Relaxed structures from a DFT study of these cases:
- bis(ethylcyclopentadienyl)ruthenium adsorbed on a full inhibitor layer of 1,3-dimethylimidazol-2-ylidene (bound by IMe → C5H7N2* + ½ H2; 3.4 per nm²) on bare Cu(111)
- the reaction Ru(EtCp)2 → C14H17Ru* + H* (by C-H scission; Ru(EtCp)2 = bis(ethylcyclopentadienyl)ruthenium) at a full inhibitor layer of 1,3-dimethylimidazol-2-ylidene (bound by IMe → C5H7N2* + ½ H2; 3.4 per nm²) on bare Cu(111)
- the reaction Ru(EtCp)2 → Ru(EtCp)* + EtCp* (Ru(EtCp)2 = bis(ethylcyclopentadienyl)ruthenium) at a full inhibitor layer of 1,3-dimethylimidazol-2-ylidene (bound by IMe → C5H7N2* + ½ H2; 3.4 per nm²) on bare Cu(111)
- bis(ethylcyclopentadienyl)ruthenium adsorbed on a full inhibitor layer of 1,3-dimethylimidazol-2-ylidene (bound by IMe → C5H7N2* + ½ H2; 3.4 per nm²), less one molecule per cell, on bare Cu(111)
- the reaction Ru(EtCp)2 → C14H17Ru* + H* (by C-H scission; Ru(EtCp)2 = bis(ethylcyclopentadienyl)ruthenium) at a full inhibitor layer of 1,3-dimethylimidazol-2-ylidene (bound by IMe → C5H7N2* + ½ H2; 3.4 per nm²), less one molecule per cell, on bare Cu(111)

They can include metastable forms and reference structures, such as a clean host or a free molecule. Learned potentials proposed many of the starting structures, and made any amorphous part.

A slab (C39Cu108H53N10Ru), relaxed in r2SCAN+rVV10 with the first 54 atoms held:
211
Lattice="13.0813 0 0 -6.5407 11.3288 0 0 0 30" pbc="T T F"
Cu 2.907 0 6
Cu 7.267 0 6
Cu 11.628 0 6
Cu 0.727 1.259 6
Cu 5.087 1.259 6
Cu 9.448 1.259 6
Cu -1.454 2.518 6
Cu 2.907 2.518 6
Cu 7.267 2.518 6
Cu 0.727 3.776 6
Cu 5.087 3.776 6
Cu 9.448 3.776 6
Cu -1.454 5.035 6
Cu 2.907 5.035 6
Cu 7.267 5.035 6
Cu -3.634 6.294 6
Cu 0.727 6.294 6
Cu 5.087 6.294 6
Cu -1.454 7.553 6
Cu 2.907 7.553 6
Cu 7.267 7.553 6
Cu -3.634 8.811 6
Cu 0.727 8.811 6
Cu 5.087 8.811 6
Cu -5.814 10.07 6
Cu -1.453 10.07 6
Cu 2.907 10.07 6
Cu 1.454 0 8.056
Cu 5.814 0 8.056
Cu 10.174 0 8.056
Cu -0.727 1.259 8.056
Cu 3.634 1.259 8.056
Cu 7.994 1.259 8.056
Cu 1.454 2.518 8.056
Cu 5.814 2.518 8.056
Cu 10.174 2.518 8.056
Cu -0.727 3.776 8.056
Cu 3.634 3.776 8.056
Cu 7.994 3.776 8.056
Cu -2.907 5.035 8.056
Cu 1.454 5.035 8.056
Cu 5.814 5.035 8.056
Cu -0.727 6.294 8.056
Cu 3.634 6.294 8.056
Cu 7.994 6.294 8.056
Cu -2.907 7.553 8.056
Cu 1.454 7.553 8.056
Cu 5.814 7.553 8.056
Cu -5.087 8.811 8.056
Cu -0.727 8.811 8.056
Cu 3.634 8.811 8.056
Cu -2.907 10.07 8.056
Cu 1.454 10.07 8.056
Cu 5.814 10.07 8.056
Cu 2.174 1.217 10.125
Cu 6.569 1.239 10.084
Cu 10.912 1.245 10.075
Cu 4.363 2.545 10.099
Cu 8.744 2.482 10.105
Cu 6.5 3.749 10.101
Cu 2.167 3.764 10.071
Cu 10.882 3.761 10.103
Cu -0.037 4.984 10.138
Cu 8.716 5.006 10.05
Cu -2.167 6.258 10.082
Cu 2.158 6.266 10.053
Cu 6.533 6.257 10.073
Cu 4.341 7.548 10.068
Cu -4.364 7.565 10.105
Cu -0.009 7.575 10.109
Cu -2.202 8.817 10.147
Cu 2.121 8.824 10.134
Cu 6.511 8.799 10.073
Cu -4.35 10.042 10.129
Cu 4.333 10.074 10.118
Cu -2.172 11.318 10.064
Cu 2.181 11.283 10.142
Cu 13.063 0.021 10.158
Cu 0.046 2.503 10.15
Cu 4.375 5.03 10.159
Cu -0.026 10.067 10.204
Cu 5.115 1.327 12.016
Cu 9.421 6.255 12.017
Cu 2.828 7.478 12.024
Cu 9.512 1.221 12.12
Cu -1.406 2.525 12.055
Cu 2.948 2.522 12.057
Cu 7.29 2.523 12.118
Cu 2.892 5.04 12.082
Cu 7.283 5.008 12.081
Cu 0.671 6.293 12.056
Cu -1.505 7.498 12.078
Cu 7.229 7.519 12.073
Cu 5.065 8.83 12.092
Cu 7.252 10.022 12.066
Cu -3.604 11.296 12.134
Cu 11.603 0.025 12.215
Cu 7.313 0.06 12.197
Cu 9.459 3.739 12.198
Cu 0.795 3.813 12.249
Cu 5.084 6.364 12.154
Cu -1.542 10.121 12.23
Cu 0.783 1.234 12.317
Cu -1.501 4.972 12.291
Cu 2.87 9.891 12.257
Cu 5.074 3.836 12.43
Cu -3.691 8.663 12.371
Cu 0.561 8.796 12.39
H 7.922 3.749 13.074
C 5.73 6.838 14.01
C -2.472 10.876 13.979
H 3.31 0.332 14.131
C 10.866 0.462 14.073
H 9.6 4.353 14.129
C -2.406 4.566 14.111
H 6.777 7.137 14.138
C 3.378 9.507 14.134
C 7.447 0.305 14.161
H 10.094 1.228 14.241
C 1.041 1.496 14.241
C 1.433 3.962 14.163
C 5.218 4.402 14.343
H -0.427 6.695 14.315
H 1.847 7.236 14.269
C -3.433 8.633 14.332
C 0.25 9.219 14.315
H -5.24 10.095 14.343
H 4.588 1.975 14.434
H 2.45 4.326 14.359
H -2.362 5.605 14.431
H -1.558 11.285 14.4
H 8.405 0.65 14.547
H 6.726 1.07 14.463
H 8.52 6.262 14.515
H 5.163 7.654 14.459
H 11.738 0.851 14.597
H 0.748 4.668 14.64
H -1.281 2.796 14.673
H 3.422 6.569 14.655
N 5.504 5.647 14.829
N -2.875 9.768 14.828
H 6.177 10.366 14.804
N 3.913 10.578 14.773
N 1.294 2.683 14.859
N 0.571 10.412 14.888
C 2.653 7.252 15.004
N 3.162 8.599 15.142
C -5.878 10.519 15.118
C -1.76 3.655 15.153
N 0.962 0.598 15.273
C -0.517 7.065 15.342
N -0.05 8.426 15.392
C 4.685 2.266 15.479
N 5.018 3.665 15.478
C 8.666 6.642 15.527
N -3.808 7.95 15.456
H -1.563 7.015 15.638
H 8.329 3.83 15.682
H -0.941 4.173 15.662
H 5.477 1.681 15.955
H 3.739 2.09 15.993
H 0.076 6.437 16.01
H 7.706 6.707 16.036
H 2.284 6.92 15.976
H 9.307 5.954 16.079
H -5.697 10.014 16.065
C 4.044 10.352 16.125
C 1.351 2.533 16.226
C 10.39 3.098 16.203
C 5.455 5.675 16.208
C -2.916 9.81 16.198
C 8.968 3.235 16.319
C 0.505 10.353 16.261
C 3.582 9.1 16.355
C 1.145 1.217 16.491
C 5.151 4.421 16.621
C -3.497 8.656 16.603
C 0.112 9.098 16.583
H 5.609 6.585 16.762
H -2.527 10.644 16.756
H 4.435 11.098 16.79
H 1.539 3.366 16.882
H 0.777 11.197 16.872
C 10.799 2.197 17.241
H 3.493 8.532 17.265
H 1.12 0.672 17.42
H 11.821 1.885 17.404
C 8.512 2.424 17.404
H -0.082 8.631 17.534
H 5.016 4.006 17.606
H -3.711 8.277 17.588
H 7.487 2.333 17.734
H -2.117 6.573 17.734
C 9.647 1.771 17.977
Ru 9.893 3.9 18.208
H 0.076 5.068 18.173
C -2.5 5.94 18.52
H 8.37 6.36 18.528
H 9.637 1.084 18.811
C 9.217 5.833 18.942
H -0.116 2.767 19.208
C -0.213 4.927 19.22
C -1.703 5.056 19.315
H 1.421 3.555 19.604
C 0.339 3.606 19.738
H 0.248 5.753 19.778
C 9.166 4.881 20.006
C 10.494 4.403 20.236
H 8.279 4.57 20.538
H 0.135 3.481 20.803
H 10.778 3.662 20.968

A slab (C25Cu108H35N10), relaxed in r2SCAN+rVV10 with the first 54 atoms held:
178
Lattice="13.0813 0 0 -6.5407 11.3288 0 0 0 25" pbc="T T F"
Cu 2.907 0 6
Cu 7.267 0 6
Cu 11.628 0 6
Cu 0.727 1.259 6
Cu 5.087 1.259 6
Cu 9.448 1.259 6
Cu -1.454 2.518 6
Cu 2.907 2.518 6
Cu 7.267 2.518 6
Cu 0.727 3.776 6
Cu 5.087 3.776 6
Cu 9.448 3.776 6
Cu -1.454 5.035 6
Cu 2.907 5.035 6
Cu 7.267 5.035 6
Cu -3.634 6.294 6
Cu 0.727 6.294 6
Cu 5.087 6.294 6
Cu -1.454 7.553 6
Cu 2.907 7.553 6
Cu 7.267 7.553 6
Cu -3.634 8.811 6
Cu 0.727 8.811 6
Cu 5.087 8.811 6
Cu -5.814 10.07 6
Cu -1.453 10.07 6
Cu 2.907 10.07 6
Cu 1.454 0 8.056
Cu 5.814 0 8.056
Cu 10.174 0 8.056
Cu -0.727 1.259 8.056
Cu 3.634 1.259 8.056
Cu 7.994 1.259 8.056
Cu 1.454 2.518 8.056
Cu 5.814 2.518 8.056
Cu 10.174 2.518 8.056
Cu -0.727 3.776 8.056
Cu 3.634 3.776 8.056
Cu 7.994 3.776 8.056
Cu -2.907 5.035 8.056
Cu 1.454 5.035 8.056
Cu 5.814 5.035 8.056
Cu -0.727 6.294 8.056
Cu 3.634 6.294 8.056
Cu 7.994 6.294 8.056
Cu -2.907 7.553 8.056
Cu 1.454 7.553 8.056
Cu 5.814 7.553 8.056
Cu -5.087 8.811 8.056
Cu -0.727 8.811 8.056
Cu 3.634 8.811 8.056
Cu -2.907 10.07 8.056
Cu 1.454 10.07 8.056
Cu 5.814 10.07 8.056
Cu 8.707 5.01 10.045
Cu 0.006 0.005 10.096
Cu 6.534 1.24 10.073
Cu 10.893 1.244 10.079
Cu 4.351 2.537 10.13
Cu 8.716 2.475 10.093
Cu 10.907 3.742 10.073
Cu 2.158 3.759 10.113
Cu 6.487 3.755 10.103
Cu 0.012 4.998 10.093
Cu -2.17 6.276 10.053
Cu 2.171 6.279 10.07
Cu 6.522 6.275 10.056
Cu 4.336 7.538 10.071
Cu 0.009 7.578 10.101
Cu 8.712 7.551 10.112
Cu -2.201 8.8 10.112
Cu 6.527 8.793 10.057
Cu -0.003 10.076 10.14
Cu 4.311 10.062 10.089
Cu -2.191 11.317 10.105
Cu 2.168 1.198 10.185
Cu 0.028 2.491 10.161
Cu 4.369 5.034 10.154
Cu 2.139 8.856 10.205
Cu -4.329 10.046 10.153
Cu 2.178 11.326 10.212
Cu 7.282 5 12.042
Cu 9.458 6.202 12.04
Cu 5.058 8.826 12.038
Cu 7.255 10.002 12.046
Cu 5.068 1.292 12.076
Cu 2.902 2.51 12.103
Cu 11.622 2.521 12.101
Cu 7.251 2.554 12.075
Cu 9.44 3.779 12.078
Cu -1.461 5.004 12.08
Cu 2.891 5.055 12.115
Cu 0.727 6.291 12.071
Cu -1.475 7.474 12.068
Cu 2.863 7.525 12.081
Cu 7.24 7.501 12.091
Cu -1.49 10.014 12.114
Cu 5.086 11.299 12.055
Cu 7.225 0.081 12.186
Cu 9.503 1.315 12.228
Cu 5.108 6.374 12.164
Cu 0.699 1.179 12.313
Cu 0.734 3.79 12.285
Cu -3.654 8.642 12.314
Cu -3.588 11.25 12.314
Cu 5.059 3.842 12.417
Cu 0.639 8.803 12.353
Cu 2.927 10.038 12.389
C 5.913 6.815 14.002
C 6.846 0.399 14.111
H 8.754 5.943 14.149
C 0.444 1.324 14.244
C 10.037 1.522 14.151
H 6.946 7.11 14.231
C 0.069 9.233 14.202
H 5.965 1.012 14.331
C 0.683 3.816 14.283
C 5.091 4.456 14.305
C -3.562 8.529 14.265
H 7.283 9.941 14.275
C 3.21 10.349 14.317
C -3.168 10.993 14.274
H 11.005 1.977 14.39
H 3.885 2.201 14.418
H -1.072 6.678 14.39
H 5.296 7.63 14.389
H 2.777 7.742 14.369
H -2.151 11.283 14.53
H 7.687 0.916 14.573
H 9.281 2.183 14.593
H -0.16 4.425 14.623
H 1.601 4.265 14.683
H 5.584 10.086 14.735
H 2.705 0.377 14.762
N 5.603 5.626 14.797
H 0.64 6.516 14.772
N 0.126 10.455 14.806
N 9.976 0.246 14.874
N 0.517 2.506 14.911
N -3.389 9.702 14.926
C 9.199 6.175 15.123
C -0.303 6.943 15.123
C 6.604 10.304 15.051
N 0.252 0.398 15.238
H -2.921 5.659 15.17
N -0.197 8.377 15.24
N -3.722 7.606 15.269
N 4.774 3.753 15.434
C 2.977 8.075 15.394
N 3.197 9.505 15.399
C 4.062 2.499 15.454
H 3.852 7.552 15.778
H 8.54 5.801 15.908
H 4.646 1.729 15.961
H 3.1 2.617 15.959
H 2.122 7.838 16.025
H 6.829 9.792 15.987
H -0.558 6.528 16.099
C 10.084 0.166 16.244
C 5.627 5.624 16.175
C -0.058 10.354 16.165
C 0.382 2.325 16.27
C -3.457 9.531 16.287
C -0.259 9.044 16.443
C 0.217 0.995 16.477
C -3.667 8.211 16.51
C 5.101 4.443 16.58
C 3.398 10.191 16.578
H 6.003 6.465 16.734
H 10.264 1.04 16.846
H -0.034 11.221 16.803
H 0.416 3.15 16.961
H -3.348 10.357 16.969
H 0.066 0.426 17.379
H -3.767 7.65 17.424
H -0.463 8.536 17.37
H 3.404 9.694 17.533
H 4.929 4.036 17.562

A slab (C34Cu108H46N8Ru), relaxed in r2SCAN+rVV10 with the first 54 atoms held:
197
Lattice="13.0813 0 0 -6.5407 11.3288 0 0 0 30" pbc="T T F"
Cu 2.907 0 6
Cu 7.267 0 6
Cu 11.628 0 6
Cu 0.727 1.259 6
Cu 5.087 1.259 6
Cu 9.448 1.259 6
Cu -1.454 2.518 6
Cu 2.907 2.518 6
Cu 7.267 2.518 6
Cu 0.727 3.776 6
Cu 5.087 3.776 6
Cu 9.448 3.776 6
Cu -1.454 5.035 6
Cu 2.907 5.035 6
Cu 7.267 5.035 6
Cu -3.634 6.294 6
Cu 0.727 6.294 6
Cu 5.087 6.294 6
Cu -1.454 7.553 6
Cu 2.907 7.553 6
Cu 7.267 7.553 6
Cu -3.634 8.811 6
Cu 0.727 8.811 6
Cu 5.087 8.811 6
Cu -5.814 10.07 6
Cu -1.453 10.07 6
Cu 2.907 10.07 6
Cu 1.454 0 8.056
Cu 5.814 0 8.056
Cu 10.174 0 8.056
Cu -0.727 1.259 8.056
Cu 3.634 1.259 8.056
Cu 7.994 1.259 8.056
Cu 1.454 2.518 8.056
Cu 5.814 2.518 8.056
Cu 10.174 2.518 8.056
Cu -0.727 3.776 8.056
Cu 3.634 3.776 8.056
Cu 7.994 3.776 8.056
Cu -2.907 5.035 8.056
Cu 1.454 5.035 8.056
Cu 5.814 5.035 8.056
Cu -0.727 6.294 8.056
Cu 3.634 6.294 8.056
Cu 7.994 6.294 8.056
Cu -2.907 7.553 8.056
Cu 1.454 7.553 8.056
Cu 5.814 7.553 8.056
Cu -5.087 8.811 8.056
Cu -0.727 8.811 8.056
Cu 3.634 8.811 8.056
Cu -2.907 10.07 8.056
Cu 1.454 10.07 8.056
Cu 5.814 10.07 8.056
Cu 0.004 0.01 10.104
Cu 2.14 1.244 10.103
Cu 6.54 1.233 10.084
Cu 10.901 1.248 10.078
Cu 4.353 2.527 10.1
Cu 8.706 2.505 10.07
Cu 2.16 3.772 10.101
Cu 6.498 3.758 10.111
Cu 10.902 3.762 10.081
Cu 0.003 5.01 10.1
Cu 8.718 5.052 10.119
Cu -2.208 6.274 10.109
Cu 2.178 6.279 10.09
Cu 6.519 6.28 10.099
Cu 4.359 7.511 10.106
Cu 0 7.568 10.114
Cu -2.195 8.797 10.093
Cu 2.149 8.794 10.131
Cu 6.529 8.786 10.071
Cu -4.359 10.031 10.089
Cu 4.344 10.051 10.069
Cu -2.188 11.304 10.066
Cu 2.161 11.316 10.096
Cu 0.016 2.515 10.166
Cu 4.375 5.02 10.167
Cu -4.338 7.536 10.165
Cu 0.022 10.056 10.166
Cu 5.062 1.207 12.049
Cu 2.886 -0.001 12.066
Cu 9.463 1.257 12.099
Cu 2.869 2.49 12.068
Cu 7.265 2.526 12.083
Cu 11.595 2.498 12.129
Cu 9.444 3.737 12.086
Cu -1.469 5.003 12.093
Cu 2.889 5.042 12.112
Cu 7.244 5.004 12.083
Cu 0.726 6.296 12.085
Cu -1.462 7.515 12.069
Cu 2.894 7.534 12.128
Cu 7.252 7.55 12.094
Cu 5.062 8.812 12.084
Cu 2.911 10.044 12.108
Cu 7.246 10.021 12.054
Cu -1.464 10.059 12.096
Cu 5.042 11.304 12.08
Cu 7.293 0.069 12.228
Cu 0.677 1.188 12.317
Cu 5.049 3.688 12.321
Cu 0.734 3.799 12.283
Cu 9.422 6.244 12.346
Cu 5.098 6.315 12.287
Cu -3.619 8.849 12.261
Cu 0.718 8.798 12.383
C 7.533 0.271 14.203
C 0.45 1.37 14.242
C 4.807 3.833 14.249
C -3.284 8.985 14.228
C 0.89 3.832 14.275
C 5.39 6.268 14.265
C -3.659 6.502 14.28
C 0.435 9.172 14.285
H 4.824 1.083 14.401
H 5.382 10.407 14.364
H 8.59 0.368 14.479
H 9.79 3.731 14.492
H 6.449 6.404 14.524
H -2.282 9.345 14.485
H 7.055 9.862 14.5
H 7.013 1.138 14.623
H 3.109 1.434 14.645
H 1.854 4.206 14.642
H 0.114 4.505 14.647
H 0.778 6.546 14.631
H 8.059 4.022 14.746
H -0.991 6.604 14.712
H 4.839 7.085 14.74
H -3.985 9.695 14.679
N 0.632 2.541 14.908
N 4.938 5.025 14.891
N -3.468 7.699 14.905
N 0.474 10.407 14.86
C 6.27 10.432 15.006
C 4.107 1.56 15.074
N 0.135 0.473 15.225
N 4.43 2.963 15.238
C 9.055 4.188 15.166
C -0.07 6.916 15.212
N 9.319 5.605 15.309
N 0.026 8.354 15.301
H 3.77 9.143 15.391
H 4.152 1.074 16.049
H 6.031 9.97 15.963
H 9.125 3.719 16.147
C 4.632 4.91 16.227
H -0.037 6.499 16.22
C 0.065 10.36 16.173
C 0.431 2.381 16.261
C -3.445 7.548 16.272
C 4.305 3.613 16.447
C 3.375 9.062 16.395
C 0.109 1.078 16.463
C 9.449 6.23 16.53
H 2.746 6.928 16.472
C -0.223 9.066 16.451
H 0.056 11.239 16.794
H 0.527 3.203 16.949
H 4.664 5.762 16.885
H 6.783 7.151 16.944
H -3.309 8.386 16.933
C 2.819 7.885 16.969
H 3.61 11.128 17.221
H 3.984 3.101 17.339
H -0.157 0.537 17.356
H -0.557 8.59 17.356
C 3.278 10.109 17.358
H 9.367 5.694 17.461
H 7.186 9.687 17.748
C 6.469 7.574 17.887
H 1.686 5.472 17.979
Ru 4.517 8.513 18.207
C 2.365 8.187 18.294
C 6.671 8.921 18.309
C 2.652 9.572 18.527
H 5.496 5.851 18.941
C 5.779 6.894 18.937
C 1.962 5.785 18.989
H 3.033 5.603 19.103
H 0.561 7.41 19.105
C 1.643 7.258 19.221
H 2.426 10.117 19.433
C 6.093 9.074 19.606
H 1.424 5.151 19.696
C 5.537 7.815 20.006
H 6.073 9.987 20.183
H 1.873 7.533 20.255
H 4.173 6.682 21.167
C 4.915 7.472 21.324
H 3.513 9.118 21.413
H 5.687 7.035 21.971
C 4.274 8.652 22.042
H 5.014 9.416 22.287
H 3.806 8.335 22.975

A slab (C34Cu108H46N8Ru), relaxed in r2SCAN+rVV10 with the first 54 atoms held:
197
Lattice="13.0813 0 0 -6.5407 11.3288 0 0 0 30" pbc="T T F"
Cu 2.907 0 6
Cu 7.267 0 6
Cu 11.628 0 6
Cu 0.727 1.259 6
Cu 5.087 1.259 6
Cu 9.448 1.259 6
Cu -1.454 2.518 6
Cu 2.907 2.518 6
Cu 7.267 2.518 6
Cu 0.727 3.776 6
Cu 5.087 3.776 6
Cu 9.448 3.776 6
Cu -1.454 5.035 6
Cu 2.907 5.035 6
Cu 7.267 5.035 6
Cu -3.634 6.294 6
Cu 0.727 6.294 6
Cu 5.087 6.294 6
Cu -1.454 7.553 6
Cu 2.907 7.553 6
Cu 7.267 7.553 6
Cu -3.634 8.811 6
Cu 0.727 8.811 6
Cu 5.087 8.811 6
Cu -5.814 10.07 6
Cu -1.453 10.07 6
Cu 2.907 10.07 6
Cu 1.454 0 8.056
Cu 5.814 0 8.056
Cu 10.174 0 8.056
Cu -0.727 1.259 8.056
Cu 3.634 1.259 8.056
Cu 7.994 1.259 8.056
Cu 1.454 2.518 8.056
Cu 5.814 2.518 8.056
Cu 10.174 2.518 8.056
Cu -0.727 3.776 8.056
Cu 3.634 3.776 8.056
Cu 7.994 3.776 8.056
Cu -2.907 5.035 8.056
Cu 1.454 5.035 8.056
Cu 5.814 5.035 8.056
Cu -0.727 6.294 8.056
Cu 3.634 6.294 8.056
Cu 7.994 6.294 8.056
Cu -2.907 7.553 8.056
Cu 1.454 7.553 8.056
Cu 5.814 7.553 8.056
Cu -5.087 8.811 8.056
Cu -0.727 8.811 8.056
Cu 3.634 8.811 8.056
Cu -2.907 10.07 8.056
Cu 1.454 10.07 8.056
Cu 5.814 10.07 8.056
Cu 0.003 0.008 10.102
Cu 2.14 1.242 10.104
Cu 6.54 1.233 10.085
Cu 10.899 1.247 10.077
Cu 4.354 2.528 10.103
Cu 8.704 2.505 10.07
Cu 2.158 3.77 10.104
Cu 6.497 3.758 10.113
Cu 10.901 3.762 10.08
Cu 0.003 5.009 10.099
Cu 8.719 5.052 10.119
Cu -2.206 6.274 10.108
Cu 2.178 6.279 10.09
Cu 6.52 6.279 10.097
Cu 4.357 7.512 10.103
Cu 0.002 7.567 10.115
Cu -2.194 8.797 10.094
Cu 2.149 8.794 10.132
Cu 6.529 8.786 10.069
Cu -4.358 10.032 10.088
Cu 4.343 10.052 10.069
Cu -2.187 11.305 10.066
Cu 2.16 11.315 10.097
Cu 0.016 2.511 10.164
Cu 4.375 5.021 10.167
Cu -4.336 7.535 10.164
Cu 0.023 10.055 10.166
Cu 5.062 1.211 12.054
Cu 9.459 1.255 12.098
Cu 2.867 2.488 12.071
Cu 7.262 2.527 12.084
Cu 11.591 2.494 12.122
Cu 9.441 3.735 12.085
Cu -1.468 5.001 12.091
Cu 2.887 5.038 12.113
Cu 7.245 5.004 12.085
Cu 0.727 6.291 12.087
Cu -1.46 7.514 12.069
Cu 2.892 7.533 12.126
Cu 7.255 7.547 12.091
Cu 5.062 8.815 12.08
Cu 2.909 10.045 12.111
Cu 7.247 10.017 12.051
Cu -1.464 10.06 12.096
Cu -3.65 11.326 12.068
Cu 5.04 11.305 12.081
Cu 7.289 0.068 12.23
Cu 0.682 1.176 12.317
Cu 5.044 3.696 12.331
Cu 0.723 3.79 12.284
Cu 9.429 6.24 12.346
Cu 5.101 6.321 12.276
Cu -3.62 8.847 12.259
Cu 0.718 8.794 12.388
C 7.501 0.27 14.207
C 0.4 1.333 14.238
C -3.292 8.98 14.225
C 0.788 3.806 14.279
C 4.778 3.884 14.255
C 5.38 6.316 14.254
C -3.656 6.496 14.279
C 0.422 9.166 14.289
H 4.764 1.136 14.431
H 5.378 10.27 14.402
H 8.555 0.374 14.491
H 9.868 3.736 14.529
H 6.434 6.457 14.53
H -2.282 9.321 14.477
H 7.092 9.862 14.463
H 6.97 1.133 14.62
H 0.02 4.493 14.643
H -0.963 6.605 14.628
H 3.052 1.511 14.659
H 8.123 3.978 14.704
H 1.754 4.156 14.665
H 0.804 6.527 14.713
H 4.818 7.138 14.708
H -3.976 9.703 14.682
N 0.493 2.517 14.901
N 4.918 5.081 14.887
N -3.497 7.697 14.903
N 0.444 10.403 14.861
C 6.288 10.366 15.006
C 4.048 1.628 15.095
N 0.061 0.434 15.212
C 9.093 4.176 15.167
C -0.089 6.91 15.212
N 4.388 3.028 15.251
N 9.311 5.602 15.31
N 0.006 8.348 15.302
H 3.719 9.169 15.49
H 6.13 9.887 15.972
H 4.078 1.149 16.075
C 0.205 2.365 16.238
H 9.133 3.716 16.154
C 4.602 4.982 16.222
H -0.156 6.499 16.22
C 0.021 10.357 16.169
C -3.511 7.553 16.271
C -0.078 1.052 16.435
C -0.262 9.061 16.447
C 4.261 3.69 16.453
C 9.397 6.234 16.531
C 3.321 9.104 16.493
H 2.673 6.977 16.599
H -0.009 11.238 16.787
H 0.218 3.198 16.919
H 4.64 5.84 16.872
H -3.41 8.398 16.931
H 6.809 7.4 17.051
C 2.752 7.941 17.082
H 12.696 0.51 17.313
H 3.931 3.19 17.348
H -0.605 8.584 17.349
H 3.554 11.184 17.282
C 3.222 10.168 17.439
H 9.301 5.7 17.461
C 6.44 7.742 18.006
H 7.08 9.884 18.052
H 1.692 5.537 18.152
Ru 4.447 8.582 18.32
C 2.293 8.266 18.399
C 6.574 9.062 18.538
C 2.586 9.654 18.613
H 5.503 5.905 18.885
C 5.742 6.954 18.973
C 1.9 5.883 19.167
H 0.475 7.491 19.171
C 1.553 7.358 19.332
H 2.962 5.717 19.358
H 11.564 0.391 19.474
H 0.249 0.458 19.515
H 2.358 10.211 19.511
C 5.948 9.106 19.826
H 1.322 5.264 19.855
C 12.438 0.298 20.123
C 5.435 7.794 20.087
H 1.743 7.675 20.362
C 5.921 10.256 20.786
H 12.405 1.097 20.866
H 4.908 7.497 20.983
H 5.052 10.144 21.44
H 6.802 10.186 21.436
